Relaxed structures from a DFT study of CH3C(CH2)O adsorbed on N/Ti-terminated TiN(100)

They can include metastable forms and reference structures, such as a clean host or a free molecule. Learned potentials proposed many of the starting structures, and made any amorphous part.

A slab (C3H5N48OTi48), relaxed in rev-vdW-DF2 with the first 48 atoms held:
105
Lattice="10.7848 0 0 -4.148 9.9552 0 0 0 25" pbc="T T F"
N 0.01 0 6
Ti 2.084 0.415 6
N 4.158 0.83 6
Ti 6.232 1.244 6
N 8.306 1.659 6
Ti -0.405 2.074 6
N 1.669 2.489 6
Ti 3.743 2.904 6
N 5.817 3.318 6
Ti 7.891 3.733 6
N -0.82 4.148 6
Ti 1.254 4.563 6
N 3.328 4.978 6
Ti 5.402 5.392 6
N 7.476 5.807 6
Ti -1.234 6.222 6
N 0.84 6.637 6
Ti 2.914 7.052 6
N 4.988 7.466 6
Ti 7.062 7.881 6
N -1.649 8.296 6
Ti 0.425 8.711 6
N 2.499 9.126 6
Ti 4.573 9.54 6
Ti 0.01 0 8.115
N 2.084 0.415 8.115
Ti 4.158 0.83 8.115
N 6.232 1.244 8.115
Ti 8.306 1.659 8.115
N -0.405 2.074 8.115
Ti 1.669 2.489 8.115
N 3.743 2.904 8.115
Ti 5.817 3.318 8.115
N 7.891 3.733 8.115
Ti -0.82 4.148 8.115
N 1.254 4.563 8.115
Ti 3.328 4.978 8.115
N 5.402 5.392 8.115
Ti 7.476 5.807 8.115
N -1.234 6.222 8.115
Ti 0.84 6.637 8.115
N 2.914 7.052 8.115
Ti 4.988 7.466 8.115
N 7.062 7.881 8.115
Ti -1.649 8.296 8.115
N 0.425 8.711 8.115
Ti 2.499 9.126 8.115
N 4.573 9.54 8.115
N 0.012 -0.001 10.242
Ti 2.082 0.403 10.221
N 4.158 0.83 10.243
Ti 6.235 1.258 10.219
N 8.305 1.66 10.24
Ti -0.41 2.066 10.222
N 1.67 2.491 10.24
Ti 3.745 2.934 10.22
N 5.813 3.321 10.243
Ti 7.881 3.727 10.22
N -0.817 4.15 10.243
Ti 1.278 4.592 10.228
Ti 5.372 5.38 10.227
N 7.474 5.807 10.245
Ti -1.212 6.233 10.23
Ti 2.897 7.02 10.224
N 4.987 7.466 10.244
Ti 7.073 7.888 10.222
N -1.646 8.293 10.244
Ti 0.422 8.681 10.229
N 2.498 9.122 10.24
Ti 4.579 9.548 10.222
N 3.328 4.978 10.277
N 0.842 6.636 10.254
Ti 0.012 -0.001 12.237
Ti 4.159 0.825 12.228
Ti 8.305 1.66 12.236
Ti 1.671 2.486 12.224
Ti 5.814 3.318 12.241
Ti -0.83 4.143 12.227
Ti 7.476 5.809 12.232
Ti 4.988 7.47 12.232
Ti -1.646 8.295 12.242
Ti 2.501 9.136 12.222
N 1.235 4.542 12.319
Ti 0.84 6.627 12.34
N 2.929 7.077 12.317
N 2.086 0.415 12.385
N 6.231 1.244 12.383
N -0.404 2.075 12.387
N 3.744 2.889 12.361
N 7.89 3.734 12.384
Ti 3.338 4.981 12.442
N 5.41 5.398 12.384
N -1.241 6.215 12.389
N 7.063 7.881 12.385
N 0.428 8.722 12.379
N 4.573 9.541 12.387
O 3.034 5.077 14.429
H 1.949 7.509 14.671
C 1.298 6.654 14.846
H 1.095 3.369 14.876
C 1.854 5.388 14.904
H 0.357 6.84 15.366
C 1.101 4.249 15.541
H 0.067 4.518 15.798
H 1.628 3.948 16.46

A slab (C3H5N48OTi48), relaxed in rev-vdW-DF2 with the first 48 atoms held:
105
Lattice="10.7848 0 0 -4.148 9.9552 0 0 0 25" pbc="T T F"
N 0.01 0 6
Ti 2.084 0.415 6
N 4.158 0.83 6
Ti 6.232 1.244 6
N 8.306 1.659 6
Ti -0.405 2.074 6
N 1.669 2.489 6
Ti 3.743 2.904 6
N 5.817 3.318 6
Ti 7.891 3.733 6
N -0.82 4.148 6
Ti 1.254 4.563 6
N 3.328 4.978 6
Ti 5.402 5.392 6
N 7.476 5.807 6
Ti -1.234 6.222 6
N 0.84 6.637 6
Ti 2.914 7.052 6
N 4.988 7.466 6
Ti 7.062 7.881 6
N -1.649 8.296 6
Ti 0.425 8.711 6
N 2.499 9.126 6
Ti 4.573 9.54 6
Ti 0.01 0 8.115
N 2.084 0.415 8.115
Ti 4.158 0.83 8.115
N 6.232 1.244 8.115
Ti 8.306 1.659 8.115
N -0.405 2.074 8.115
Ti 1.669 2.489 8.115
N 3.743 2.904 8.115
Ti 5.817 3.318 8.115
N 7.891 3.733 8.115
Ti -0.82 4.148 8.115
N 1.254 4.563 8.115
Ti 3.328 4.978 8.115
N 5.402 5.392 8.115
Ti 7.476 5.807 8.115
N -1.234 6.222 8.115
Ti 0.84 6.637 8.115
N 2.914 7.052 8.115
Ti 4.988 7.466 8.115
N 7.062 7.881 8.115
Ti -1.649 8.296 8.115
N 0.425 8.711 8.115
Ti 2.499 9.126 8.115
N 4.573 9.54 8.115
N 0.009 0.006 10.242
Ti 2.084 0.417 10.218
N 4.158 0.826 10.241
Ti 6.229 1.243 10.223
N 8.306 1.659 10.247
Ti -0.409 2.099 10.228
N 1.667 2.493 10.242
Ti 3.74 2.902 10.219
N 5.822 3.319 10.241
Ti 7.913 3.738 10.221
Ti 1.23 4.573 10.223
N 3.324 4.977 10.24
Ti 5.405 5.395 10.217
N 7.482 5.807 10.238
Ti -1.214 6.201 10.227
Ti 2.897 7.049 10.231
N 4.984 7.465 10.241
Ti 7.063 7.879 10.22
N -1.647 8.291 10.242
Ti 0.427 8.696 10.231
N 2.498 9.125 10.247
Ti 4.574 9.537 10.222
N -0.82 4.147 10.277
N 0.84 6.636 10.255
Ti 0.009 -0.001 12.233
Ti 4.157 0.83 12.234
Ti 8.305 1.662 12.24
Ti 1.672 2.489 12.233
Ti 5.812 3.317 12.23
Ti 3.338 4.978 12.224
Ti 7.474 5.805 12.226
Ti 4.989 7.465 12.233
Ti -1.654 8.307 12.228
Ti 2.499 9.123 12.242
N 1.277 4.55 12.317
N -1.252 6.241 12.318
Ti 0.83 6.637 12.339
N 2.083 0.415 12.382
N 6.232 1.244 12.387
N -0.403 2.067 12.384
N 3.745 2.903 12.384
N 7.879 3.729 12.363
Ti -0.817 4.136 12.441
N 5.403 5.391 12.382
N 2.923 7.051 12.382
N 7.061 7.883 12.384
N 0.42 8.716 12.391
N 4.572 9.54 12.386
O -0.719 4.436 14.429
H 1.703 5.54 14.676
C -0.42 5.618 14.904
C 0.842 6.184 14.85
H -2.448 6.357 14.872
H 1.022 7.126 15.37
C -1.568 6.363 15.537
H -1.31 7.401 15.79
H -1.862 5.836 16.458
